Relaxed structures from a DFT study of Ga on N's site in GaN (P63mc)

They can include metastable forms and reference structures, such as a clean host or a free molecule. Learned potentials proposed many of the starting structures, and made any amorphous part.

A periodic cell (Ga79N77, net moment 2 μB), relaxed in HSE06:
156
Lattice="11.1438 -2.7574 5.1846 -1.592 -8.2721 10.3692 6.3679 -5.5148 -10.3692" pbc="T T T"
N 7.959 -6.437 -8.416
Ga 6.352 -7.356 -7.804
N 6.349 -7.355 -5.864
N 9.575 -7.366 -5.856
N 4.749 -4.611 -5.865
N 12.732 -7.339 -5.789
Ga 7.961 -6.467 -5.283
Ga 6.373 -9.173 -5.187
Ga 9.549 -9.186 -5.17
Ga 4.776 -6.433 -5.195
Ga 11.134 -6.425 -5.176
N 7.96 -6.505 -3.37
N 6.296 -3.638 -3.377
N 15.906 -9.2 -3.251
N 6.367 -9.188 -3.233
N 9.554 -9.193 -3.221
N 12.734 -9.188 -3.23
N 4.784 -6.428 -3.234
N 11.128 -6.425 -3.22
N 3.176 -3.677 -3.235
Ga 7.957 -4.587 -2.945
Ga 4.779 -10.1 -2.596
Ga 7.959 -10.105 -2.596
Ga 11.148 -10.112 -2.595
Ga 14.321 -10.113 -2.593
Ga 15.9 -7.365 -2.62
Ga 6.388 -7.338 -2.608
Ga 9.528 -7.342 -2.6
Ga 12.721 -7.349 -2.589
Ga 4.79 -4.582 -2.611
Ga 7.963 -4.595 -0.728
N 6.36 -12.868 -0.636
N 4.756 -10.13 -0.644
N 7.957 -10.114 -0.639
N 11.168 -10.135 -0.644
N 14.327 -10.111 -0.639
N 6.34 -7.409 -0.642
N 9.576 -7.416 -0.634
N 12.726 -7.351 -0.633
N 3.188 -7.347 -0.638
N 4.705 -4.587 -0.642
N 11.22 -4.586 -0.634
N 3.173 -1.835 -0.638
Ga 4.767 -11.956 0.006
Ga 11.159 -11.963 -0.008
Ga 7.95 -11.944 -0.006
Ga 14.327 -11.947 -0.001
Ga 6.341 -9.235 -0.009
Ga 9.582 -9.245 -0.003
Ga 12.74 -9.191 -0.001
Ga 4.783 -6.428 0.007
Ga 11.133 -6.429 0.008
Ga 14.325 -6.439 -0.006
Ga 3.121 -3.676 -0.001
Ga 1.587 -0.915 0.006
Ga 7.958 -6.707 0.168
Ga 6.122 -3.541 0.16
N 9.55 -14.701 1.941
N 11.153 -11.952 1.943
N 7.96 -11.943 1.945
N 3.179 -9.186 1.943
N 6.361 -9.195 1.94
N 9.567 -9.202 1.949
N 4.766 -11.951 1.953
N 14.33 -11.944 1.954
N 12.74 -9.195 1.954
N 1.591 -6.432 1.955
N 4.776 -6.434 1.966
N 11.137 -6.434 1.965
N 3.169 -3.685 1.951
N 7.956 -6.506 2.076
N 6.307 -3.646 2.069
N 9.608 -3.646 2.075
Ga 6.367 -12.866 2.57
Ga 9.559 -12.865 2.568
Ga 12.74 -12.864 2.59
Ga 4.769 -10.105 2.57
Ga 7.961 -10.098 2.57
Ga 11.154 -10.121 2.594
Ga 14.338 -10.103 2.592
Ga 3.178 -7.354 2.593
Ga 6.334 -7.38 2.647
Ga 9.58 -7.382 2.644
Ga 12.736 -7.358 2.586
Ga 1.581 -4.597 2.601
Ga 4.737 -4.611 2.646
Ga 7.956 -4.601 2.551
Ga 11.182 -4.611 2.643
Ga 3.191 -1.844 2.573
Ga 6.36 -1.801 2.643
N 6.37 -12.863 4.518
N 9.575 -12.878 4.509
N 12.736 -12.864 4.543
N 1.627 -10.114 4.544
N 4.783 -10.086 4.508
N 7.965 -10.082 4.51
N 11.144 -10.115 4.547
N 12.705 -7.363 4.54
N 3.184 -7.35 4.548
N 7.95 -4.602 4.529
N 14.315 -15.617 4.578
N 6.351 -7.364 4.585
N 9.554 -7.362 4.581
N 1.593 -4.588 4.552
N 4.764 -4.606 4.584
N 11.149 -4.606 4.579
Ga 4.737 -11.932 5.081
Ga 7.996 -11.927 5.087
Ga 12.727 -14.692 5.203
Ga 11.145 -11.951 5.185
Ga 14.322 -11.943 5.177
Ga 3.203 -9.188 5.186
Ga 6.372 -9.206 5.193
Ga 9.554 -9.2 5.198
Ga 12.734 -9.197 5.185
Ga 1.602 -6.424 5.188
Ga 4.768 -6.441 5.212
Ga 7.952 -6.434 5.183
Ga 11.134 -6.444 5.204
Ga 6.368 -3.677 5.182
Ga 9.536 -3.685 5.168
N 8.029 -11.911 6.998
N 12.721 -14.699 7.145
N 11.15 -11.948 7.139
N 3.188 -9.185 7.139
N 6.372 -9.211 7.149
N 9.555 -9.191 7.148
N 1.592 -6.43 7.141
N 7.953 -6.437 7.141
N 11.14 -6.441 7.145
N 4.778 -6.442 7.157
Ga 9.537 -12.852 7.767
Ga 12.737 -12.865 7.777
Ga 1.604 -10.113 7.774
Ga 4.775 -10.135 7.764
Ga 7.967 -10.137 7.772
Ga 11.145 -10.112 7.778
Ga 3.182 -7.351 7.777
Ga 6.371 -7.369 7.781
Ga 9.546 -7.353 7.777
Ga 0.003 -7.35 7.779
N 4.737 -10.061 9.73
N 8.009 -10.062 9.739
N 11.16 -10.102 9.736
N 6.378 -7.371 9.735
N 3.174 -7.329 9.728
N 9.562 -7.327 9.73
Ga 11.21 -11.941 10.375
Ga 6.373 -9.21 10.378
Ga 3.152 -9.148 10.362
Ga 9.59 -9.143 10.374
Ga 8.207 -11.815 10.536
N 11.156 -11.947 12.33
N 6.368 -9.196 12.336
N 9.558 -9.182 12.329
Ga 7.966 -10.073 13.012

A periodic cell (Ga79N77, charge +1, net moment 3 μB), relaxed in HSE06:
156
Lattice="11.1438 -2.7574 5.1846 -1.592 -8.2721 10.3692 6.3679 -5.5148 -10.3692" pbc="T T T"
N 7.959 -6.434 -8.407
Ga 6.354 -7.356 -7.798
N 6.355 -7.355 -5.85
N 9.572 -7.366 -5.843
N 12.733 -7.345 -5.799
N 4.756 -4.607 -5.849
Ga 7.963 -6.478 -5.272
Ga 6.375 -9.179 -5.187
Ga 9.553 -9.195 -5.175
Ga 4.774 -6.435 -5.192
Ga 11.14 -6.43 -5.179
N 7.961 -6.493 -3.32
N 6.316 -3.648 -3.321
N 6.368 -9.193 -3.233
N 9.554 -9.198 -3.226
N 12.735 -9.19 -3.233
N 15.908 -9.198 -3.245
N 4.782 -6.43 -3.231
N 11.134 -6.429 -3.222
N 3.176 -3.674 -3.235
Ga 7.961 -4.595 -3.043
Ga 4.776 -10.106 -2.593
Ga 7.96 -10.111 -2.593
Ga 11.151 -10.117 -2.597
Ga 14.323 -10.113 -2.592
Ga 6.367 -7.357 -2.605
Ga 9.551 -7.361 -2.6
Ga 12.73 -7.354 -2.59
Ga 15.903 -7.364 -2.612
Ga 4.767 -4.592 -2.606
Ga 7.963 -4.594 -0.703
N 6.36 -12.868 -0.632
N 4.752 -10.137 -0.642
N 7.956 -10.114 -0.636
N 11.172 -10.137 -0.646
N 14.33 -10.11 -0.639
N 3.184 -7.351 -0.639
N 6.325 -7.422 -0.644
N 9.59 -7.427 -0.64
N 12.731 -7.354 -0.636
N 4.69 -4.592 -0.644
N 11.234 -4.592 -0.638
N 3.171 -1.833 -0.633
Ga 4.765 -11.962 0.01
Ga 11.159 -11.963 -0.005
Ga 7.948 -11.945 0.002
Ga 14.329 -11.944 0
Ga 6.334 -9.253 -0.002
Ga 9.588 -9.261 0
Ga 12.743 -9.193 -0.001
Ga 4.77 -6.435 0.01
Ga 11.145 -6.436 0.01
Ga 14.323 -6.437 -0.006
Ga 3.105 -3.673 0.002
Ga 1.583 -0.913 0.01
Ga 7.958 -6.774 0.128
Ga 6.072 -3.51 0.129
N 9.55 -14.701 1.947
N 11.151 -11.952 1.947
N 3.183 -9.187 1.946
N 6.363 -9.195 1.946
N 4.77 -11.953 1.963
N 7.958 -11.946 1.958
N 14.331 -11.946 1.954
N 9.563 -9.2 1.951
N 12.739 -9.194 1.953
N 7.957 -6.487 2.024
N 1.593 -6.431 1.954
N 4.776 -6.433 1.962
N 11.138 -6.432 1.96
N 3.172 -3.681 1.952
N 6.322 -3.653 2.025
N 9.594 -3.654 2.027
Ga 6.366 -12.867 2.586
Ga 9.56 -12.864 2.577
Ga 12.74 -12.863 2.592
Ga 4.769 -10.106 2.577
Ga 7.962 -10.1 2.578
Ga 11.154 -10.119 2.594
Ga 14.331 -10.108 2.592
Ga 3.178 -7.354 2.593
Ga 6.337 -7.374 2.633
Ga 9.578 -7.376 2.63
Ga 12.734 -7.359 2.586
Ga 1.582 -4.597 2.599
Ga 4.741 -4.611 2.634
Ga 7.957 -4.598 2.564
Ga 11.177 -4.61 2.633
Ga 3.189 -1.843 2.579
Ga 6.364 -1.804 2.633
N 9.573 -12.876 4.524
N 12.736 -12.868 4.544
N 1.631 -10.115 4.542
N 4.785 -10.091 4.523
N 7.967 -10.087 4.524
N 11.144 -10.115 4.546
N 12.699 -7.362 4.538
N 3.187 -7.349 4.547
N 1.595 -4.589 4.55
N 7.952 -4.601 4.524
N 14.316 -15.625 4.569
N 6.371 -12.864 4.558
N 6.358 -7.361 4.57
N 9.548 -7.357 4.566
N 4.771 -4.604 4.57
N 11.145 -4.601 4.57
Ga 4.732 -11.927 5.097
Ga 8.005 -11.923 5.1
Ga 12.73 -14.697 5.198
Ga 11.152 -11.949 5.184
Ga 14.321 -11.947 5.18
Ga 3.202 -9.182 5.185
Ga 6.374 -9.198 5.191
Ga 9.56 -9.193 5.192
Ga 12.732 -9.196 5.185
Ga 1.605 -6.424 5.188
Ga 4.772 -6.44 5.203
Ga 7.952 -6.434 5.183
Ga 11.129 -6.439 5.198
Ga 6.369 -3.678 5.183
Ga 9.538 -3.685 5.175
N 12.726 -14.702 7.143
N 8.014 -11.92 7.051
N 11.152 -11.946 7.137
N 3.185 -9.186 7.139
N 6.372 -9.205 7.147
N 9.558 -9.189 7.142
N 1.591 -6.432 7.14
N 4.778 -6.442 7.149
N 7.955 -6.436 7.137
N 11.141 -6.437 7.141
Ga 9.563 -12.862 7.769
Ga 12.742 -12.866 7.774
Ga 1.599 -10.111 7.779
Ga 4.772 -10.108 7.769
Ga 7.972 -10.109 7.772
Ga 11.149 -10.109 7.777
Ga 6.371 -7.36 7.78
Ga 0.004 -7.349 7.783
Ga 3.181 -7.348 7.777
Ga 9.549 -7.349 7.774
N 11.16 -10.102 9.735
N 4.734 -10.043 9.729
N 8.011 -10.044 9.732
N 6.379 -7.366 9.733
N 3.172 -7.323 9.729
N 9.564 -7.322 9.726
Ga 11.224 -11.938 10.376
Ga 6.373 -9.196 10.382
Ga 3.142 -9.135 10.369
Ga 9.6 -9.131 10.375
Ga 8.259 -11.782 10.501
N 11.154 -11.946 12.329
N 6.369 -9.195 12.333
N 9.557 -9.186 12.327
Ga 7.964 -10.077 13.002

A periodic cell (Ga79N77, charge +2, net moment 2 μB), relaxed in HSE06:
156
Lattice="11.1438 -2.7574 5.1846 -1.592 -8.2721 10.3692 6.3679 -5.5148 -10.3692" pbc="T T T"
N 7.957 -6.428 -8.385
Ga 6.349 -7.36 -7.796
N 6.35 -7.36 -5.842
N 9.577 -7.372 -5.837
N 12.736 -7.351 -5.814
N 4.748 -4.607 -5.841
Ga 7.964 -6.529 -5.274
Ga 6.373 -9.19 -5.184
Ga 4.767 -6.439 -5.189
Ga 11.15 -6.436 -5.181
N 7.96 -6.48 -3.269
Ga 7.958 -4.595 -3.347
N 6.325 -3.652 -3.27
N 6.369 -9.195 -3.23
N 9.553 -9.2 -3.23
N 12.736 -9.192 -3.238
N 15.908 -9.197 -3.242
N 4.778 -6.431 -3.231
N 11.139 -6.431 -3.227
N 3.175 -3.67 -3.234
Ga 4.773 -10.11 -2.589
Ga 7.96 -10.114 -2.589
Ga 11.153 -10.119 -2.599
Ga 14.321 -10.114 -2.593
Ga 6.347 -7.368 -2.598
Ga 9.57 -7.372 -2.597
Ga 12.737 -7.359 -2.593
Ga 15.899 -7.365 -2.611
Ga 4.748 -4.602 -2.599
Ga 7.965 -4.593 -0.763
N 6.36 -12.867 -0.623
N 4.749 -10.144 -0.636
N 7.956 -10.115 -0.63
N 11.174 -10.139 -0.648
N 14.33 -10.11 -0.641
N 3.179 -7.354 -0.64
N 6.312 -7.43 -0.645
N 9.602 -7.435 -0.644
N 12.732 -7.356 -0.64
N 4.675 -4.598 -0.646
N 11.247 -4.598 -0.641
N 3.168 -1.83 -0.626
Ga 4.764 -11.967 0.018
Ga 11.16 -11.962 -0.003
Ga 7.944 -11.945 0.014
Ga 14.329 -11.943 0
Ga 6.329 -9.264 0.003
Ga 9.592 -9.271 0.002
Ga 12.743 -9.195 -0.002
Ga 4.758 -6.44 0.012
Ga 11.153 -6.44 0.012
Ga 14.312 -6.433 -0.003
Ga 3.092 -3.67 0.005
Ga 1.579 -0.909 0.018
Ga 7.957 -6.809 0.086
Ga 6.042 -3.492 0.087
N 11.15 -11.951 1.948
N 3.183 -9.186 1.947
N 9.55 -14.703 1.952
N 4.775 -11.954 1.985
N 7.953 -11.95 1.983
N 14.332 -11.948 1.954
N 6.365 -9.193 1.95
N 9.561 -9.198 1.95
N 12.737 -9.192 1.951
N 7.957 -6.466 1.972
N 1.592 -6.43 1.952
N 4.774 -6.434 1.957
N 11.139 -6.43 1.957
N 3.174 -3.68 1.952
N 6.339 -3.662 1.973
N 9.581 -3.661 1.981
Ga 6.365 -12.866 2.61
Ga 9.566 -12.866 2.58
Ga 12.741 -12.862 2.592
Ga 4.768 -10.099 2.579
Ga 7.963 -10.096 2.58
Ga 11.154 -10.117 2.595
Ga 14.323 -10.112 2.592
Ga 3.175 -7.352 2.593
Ga 6.34 -7.365 2.617
Ga 9.575 -7.368 2.614
Ga 12.731 -7.359 2.587
Ga 1.581 -4.597 2.598
Ga 4.748 -4.611 2.617
Ga 7.959 -4.597 2.565
Ga 11.173 -4.607 2.623
Ga 3.192 -1.846 2.58
Ga 6.37 -1.811 2.617
N 9.581 -12.877 4.533
N 12.738 -12.871 4.543
N 1.634 -10.114 4.541
N 4.782 -10.081 4.532
N 7.971 -10.08 4.532
N 11.143 -10.113 4.545
N 12.693 -7.361 4.537
N 3.187 -7.343 4.545
N 1.595 -4.588 4.548
N 7.954 -4.599 4.514
N 14.319 -15.63 4.563
N 6.363 -7.356 4.556
N 9.543 -7.349 4.551
N 4.779 -4.603 4.555
N 11.142 -4.595 4.563
N 6.371 -12.864 4.659
Ga 4.688 -11.899 5.095
Ga 8.049 -11.897 5.099
Ga 12.732 -14.701 5.191
Ga 11.165 -11.945 5.185
Ga 14.32 -11.949 5.181
Ga 3.195 -9.17 5.188
Ga 6.376 -9.186 5.189
Ga 9.568 -9.179 5.188
Ga 12.731 -9.195 5.185
Ga 1.604 -6.422 5.189
Ga 4.776 -6.437 5.195
Ga 7.952 -6.431 5.181
Ga 11.124 -6.434 5.191
Ga 3.191 -3.694 5.19
Ga 6.371 -3.679 5.18
Ga 9.538 -3.684 5.176
N 12.727 -14.702 7.139
N 8 -11.927 7.105
N 11.151 -11.944 7.137
N 3.181 -9.184 7.141
N 6.372 -9.199 7.143
N 9.559 -9.187 7.138
N 1.59 -6.432 7.142
N 4.777 -6.441 7.142
N 7.957 -6.434 7.133
N 11.141 -6.435 7.136
Ga 9.581 -12.874 7.775
Ga 12.744 -12.866 7.773
Ga 1.595 -10.107 7.785
Ga 4.772 -10.084 7.774
Ga 7.971 -10.086 7.776
Ga 11.15 -10.106 7.778
Ga 6.371 -7.351 7.779
Ga 0.004 -7.348 7.789
Ga 3.18 -7.342 7.779
Ga 9.549 -7.346 7.772
N 11.159 -10.101 9.735
N 4.732 -10.026 9.727
N 8.011 -10.03 9.729
N 6.379 -7.361 9.73
N 3.169 -7.316 9.734
N 9.562 -7.321 9.724
Ga 11.234 -11.934 10.38
Ga 6.374 -9.183 10.385
Ga 3.134 -9.124 10.373
Ga 9.606 -9.124 10.379
Ga 8.289 -11.764 10.465
N 11.151 -11.943 12.33
N 6.371 -9.194 12.33
N 9.558 -9.189 12.328
Ga 7.964 -10.081 12.992

A periodic cell (Ga79N77, charge +4), relaxed in HSE06:
156
Lattice="11.1438 -2.7574 5.1846 -1.592 -8.2721 10.3692 6.3679 -5.5148 -10.3692" pbc="T T T"
N 7.96 -6.437 -8.414
Ga 6.367 -7.331 -7.786
N 6.347 -7.363 -5.832
N 9.545 -7.353 -5.82
N 12.732 -7.361 -5.787
N 4.777 -4.596 -5.823
Ga 9.555 -9.182 -5.181
Ga 6.426 -9.146 -5.173
Ga 11.139 -6.45 -5.169
Ga 4.777 -6.414 -5.175
Ga 7.953 -6.447 -5.186
N 6.353 -9.206 -3.242
N 9.537 -9.189 -3.229
N 12.732 -9.197 -3.222
N 15.917 -9.187 -3.231
N 4.775 -6.435 -3.229
N 7.947 -6.448 -3.232
N 11.141 -6.444 -3.221
N 3.186 -3.679 -3.235
N 6.371 -3.672 -3.233
Ga 7.961 -10.11 -2.579
Ga 11.131 -10.084 -2.598
Ga 14.329 -10.086 -2.595
Ga 6.358 -7.354 -2.589
Ga 9.545 -7.354 -2.592
Ga 12.74 -7.354 -2.597
Ga 15.917 -7.347 -2.59
Ga 4.771 -4.596 -2.594
Ga 7.934 -4.619 -2.615
Ga 4.777 -10.072 -2.523
N 7.946 -4.581 -0.655
N 6.38 -12.868 -0.595
N 4.779 -10.102 -0.603
N 7.961 -10.108 -0.628
N 11.15 -10.105 -0.641
N 14.328 -10.099 -0.64
N 3.184 -7.353 -0.627
N 6.362 -7.361 -0.637
N 9.553 -7.346 -0.634
N 12.743 -7.35 -0.644
N 4.771 -4.603 -0.642
N 11.152 -4.578 -0.65
N 3.144 -1.853 -0.649
Ga 4.772 -11.946 0.014
Ga 7.96 -11.934 0.028
Ga 11.088 -11.897 0.004
Ga 3.183 -9.182 0.025
Ga 6.373 -9.192 0.027
Ga 9.544 -9.183 0.01
Ga 12.736 -9.172 0.004
Ga 7.943 -6.466 -0.002
Ga 11.161 -6.464 -0.002
Ga 4.771 -6.437 0.003
Ga 14.335 -6.438 0
Ga 3.177 -3.689 -0.001
Ga 6.335 -3.703 0.019
Ga 1.573 -0.926 0.015
Ga 14.329 -11.843 0.089
Ga 9.548 -3.935 0.08
N 9.55 -14.717 1.95
N 11.163 -11.959 1.933
N 7.963 -6.419 1.946
N 11.147 -6.42 1.945
N 9.55 -3.66 1.945
N 4.771 -11.949 1.955
N 7.97 -11.947 1.982
N 14.329 -11.942 1.991
N 3.18 -9.19 1.966
N 6.376 -9.191 1.986
N 9.553 -9.191 1.972
N 12.739 -9.189 1.95
N 1.588 -6.432 1.955
N 4.776 -6.431 1.953
N 3.185 -3.676 1.952
N 6.364 -3.674 1.959
Ga 6.355 -12.874 2.573
Ga 9.564 -12.883 2.582
Ga 4.766 -10.115 2.583
Ga 7.964 -10.111 2.602
Ga 11.157 -10.106 2.581
Ga 14.328 -10.08 2.62
Ga 3.19 -7.355 2.582
Ga 6.366 -7.339 2.577
Ga 9.557 -7.337 2.573
Ga 12.74 -7.35 2.589
Ga 1.609 -4.598 2.584
Ga 4.765 -4.6 2.592
Ga 7.936 -4.595 2.609
Ga 11.163 -4.596 2.608
Ga 3.171 -1.845 2.599
Ga 12.738 -12.832 2.656
Ga 6.314 -1.874 2.668
N 14.327 -15.619 4.54
N 6.342 -12.894 4.524
N 9.581 -12.894 4.527
N 1.593 -10.116 4.548
N 4.765 -10.118 4.542
N 11.161 -10.122 4.536
N 3.216 -7.364 4.538
N 12.735 -7.357 4.54
N 6.375 -7.329 4.541
N 9.562 -7.33 4.535
N 1.581 -4.605 4.545
N 4.77 -4.586 4.545
N 7.958 -4.583 4.546
N 11.131 -4.582 4.543
N 12.739 -12.863 4.575
N 7.963 -10.124 4.632
Ga 7.96 -12.053 5.081
Ga 6.317 -9.159 5.09
Ga 9.608 -9.159 5.09
Ga 12.736 -14.706 5.2
Ga 4.771 -11.955 5.176
Ga 11.145 -11.952 5.194
Ga 3.179 -9.198 5.182
Ga 12.746 -9.188 5.185
Ga 1.689 -6.433 5.194
Ga 4.777 -6.414 5.161
Ga 7.97 -6.414 5.154
Ga 11.166 -6.416 5.158
Ga 6.362 -3.683 5.201
Ga 9.546 -3.666 5.19
N 12.734 -14.705 7.144
N 7.958 -12.043 7.075
N 11.136 -11.943 7.146
Ga 7.96 -10.202 7.128
N 3.184 -9.189 7.139
N 6.362 -9.17 7.128
N 9.559 -9.172 7.126
N 1.588 -6.435 7.144
N 4.747 -6.413 7.129
N 7.963 -6.422 7.127
N 11.173 -6.415 7.123
Ga 6.328 -7.284 7.663
Ga 9.596 -7.287 7.663
Ga 9.57 -12.89 7.761
Ga 12.739 -12.872 7.779
Ga 1.592 -10.125 7.771
Ga 4.756 -10.121 7.76
Ga 11.166 -10.118 7.766
Ga 3.177 -7.36 7.778
Ga 0.051 -7.385 7.857
Ga 7.958 -8.828 9.27
N 4.696 -10.137 9.72
N 11.221 -10.135 9.726
N 3.191 -7.36 9.736
N 6.455 -7.428 9.696
N 9.462 -7.434 9.697
Ga 11.171 -11.973 10.39
Ga 3.08 -9.198 10.375
Ga 5.93 -9.097 10.607
Ga 9.985 -9.097 10.613
N 11.145 -11.942 12.33
N 6.337 -9.184 12.406
N 9.58 -9.184 12.412
Ga 7.957 -10.112 12.98

A periodic cell (Ga79N77, charge -2), relaxed in HSE06:
156
Lattice="11.1438 -2.7574 5.1846 -1.592 -8.2721 10.3692 6.3679 -5.5148 -10.3692" pbc="T T T"
N 7.968 -6.426 -8.458
Ga 6.351 -7.361 -7.873
N 6.302 -7.386 -5.974
N 9.626 -7.39 -5.967
N 12.743 -7.35 -5.821
N 4.803 -4.603 -5.823
Ga 7.963 -6.43 -5.441
Ga 6.367 -9.151 -5.18
Ga 9.555 -9.158 -5.174
Ga 4.802 -6.451 -5.178
Ga 11.122 -6.45 -5.171
N 15.91 -9.178 -3.281
N 6.275 -9.299 -3.239
N 9.633 -9.299 -3.233
N 12.767 -9.203 -3.233
N 4.622 -6.446 -3.235
Ga 7.955 -6.437 -3.248
N 11.294 -6.444 -3.227
N 3.192 -3.677 -3.224
N 6.311 -3.546 -3.235
Ga 4.722 -10.165 -2.592
Ga 11.193 -10.162 -2.592
Ga 14.351 -10.112 -2.596
Ga 7.952 -10.05 -2.606
Ga 12.822 -7.363 -2.583
Ga 15.957 -7.36 -2.592
Ga 4.814 -4.616 -2.604
Ga 6.169 -7.455 -2.506
Ga 9.745 -7.453 -2.504
Ga 7.963 -4.378 -2.506
N 6.367 -12.858 -0.657
N 3.189 -1.837 -0.655
N 4.749 -10.123 -0.638
N 7.953 -10.091 -0.643
N 11.157 -10.13 -0.634
N 14.326 -10.113 -0.646
N 3.15 -7.358 -0.626
N 12.774 -7.358 -0.625
N 4.782 -4.6 -0.642
N 11.147 -4.594 -0.627
N 6.28 -7.398 -0.524
N 9.637 -7.396 -0.522
N 7.958 -4.5 -0.527
Ga 7.956 -6.435 -0.138
Ga 4.759 -11.954 -0.023
Ga 11.149 -11.956 0.004
Ga 7.966 -11.929 -0.036
Ga 14.331 -11.945 0
Ga 6.347 -9.218 0.031
Ga 9.561 -9.218 0.03
Ga 12.74 -9.198 0.002
Ga 4.739 -6.429 0.035
Ga 11.184 -6.43 0.032
Ga 14.362 -6.442 0.01
Ga 3.186 -3.688 -0.035
Ga 6.346 -3.648 0.026
Ga 1.596 -0.913 -0.031
N 9.568 -14.689 1.911
N 4.771 -11.936 1.913
N 7.983 -11.935 1.907
N 7.951 -6.439 1.9
N 3.18 -3.697 1.907
N 11.131 -11.957 1.959
N 14.289 -11.966 1.957
N 3.18 -9.184 1.962
N 6.358 -9.214 1.979
N 9.531 -9.21 1.979
N 12.671 -9.196 1.953
N 1.588 -6.429 1.962
N 4.755 -6.425 1.984
N 11.159 -6.424 1.981
N 6.341 -3.665 1.975
N 9.555 -3.685 1.976
Ga 6.379 -12.83 2.506
Ga 9.537 -7.348 2.549
Ga 3.214 -1.854 2.504
Ga 9.537 -12.872 2.594
Ga 12.711 -12.881 2.6
Ga 4.766 -10.116 2.603
Ga 7.948 -10.122 2.61
Ga 11.11 -10.12 2.607
Ga 14.242 -10.122 2.601
Ga 6.371 -7.352 2.559
Ga 12.744 -7.36 2.584
Ga 3.174 -7.349 2.605
Ga 1.592 -4.583 2.586
Ga 4.76 -4.589 2.607
Ga 7.945 -4.615 2.55
Ga 11.151 -4.59 2.593
Ga 6.355 -1.834 2.602
N 6.375 -12.781 4.404
N 14.316 -15.626 4.531
N 9.539 -12.875 4.549
N 4.766 -10.099 4.548
N 6.371 -7.352 4.526
N 9.547 -7.351 4.515
N 12.737 -7.366 4.531
N 1.592 -4.573 4.54
N 7.953 -4.603 4.517
N 11.145 -4.592 4.54
N 12.721 -12.87 4.555
N 1.596 -10.113 4.551
N 7.96 -10.106 4.554
N 11.13 -10.119 4.559
N 3.176 -7.341 4.553
N 4.777 -4.596 4.551
Ga 11.142 -6.445 5.143
Ga 9.535 -3.677 5.148
Ga 12.733 -14.709 5.192
Ga 4.81 -11.957 5.194
Ga 7.936 -11.96 5.201
Ga 11.123 -11.959 5.202
Ga 14.314 -11.95 5.194
Ga 3.182 -9.181 5.184
Ga 6.366 -9.187 5.176
Ga 9.543 -9.183 5.18
Ga 12.716 -9.194 5.196
Ga 1.589 -6.405 5.187
Ga 4.783 -6.432 5.173
Ga 7.96 -6.434 5.164
Ga 6.369 -3.677 5.177
N 12.798 -14.701 7.141
N 8.027 -11.823 7.143
N 6.378 -9.169 7.134
N 3.154 -9.139 7.132
N 9.584 -9.142 7.132
N 4.806 -6.469 7.125
N 1.58 -6.405 7.136
N 7.976 -6.428 7.123
N 11.157 -6.443 7.084
N 11.145 -11.947 7.153
Ga 9.525 -12.886 7.776
Ga 12.735 -12.868 7.781
Ga 1.596 -10.109 7.76
Ga 11.141 -10.107 7.777
Ga 4.75 -10.034 7.77
Ga 7.996 -10.04 7.779
Ga 6.391 -7.351 7.773
Ga 0.001 -7.342 7.758
Ga 3.175 -7.312 7.756
Ga 9.575 -7.324 7.773
N 4.771 -10.083 9.725
N 7.97 -10.087 9.737
N 11.147 -10.101 9.733
N 6.373 -7.353 9.729
N 3.187 -7.334 9.707
N 9.552 -7.345 9.722
Ga 3.186 -9.168 10.341
Ga 7.979 -11.925 10.397
Ga 11.147 -11.945 10.362
Ga 6.369 -9.189 10.369
Ga 9.557 -9.174 10.369
N 11.146 -11.943 12.317
N 6.355 -9.199 12.323
N 9.522 -9.234 12.317
Ga 7.938 -10.128 12.957
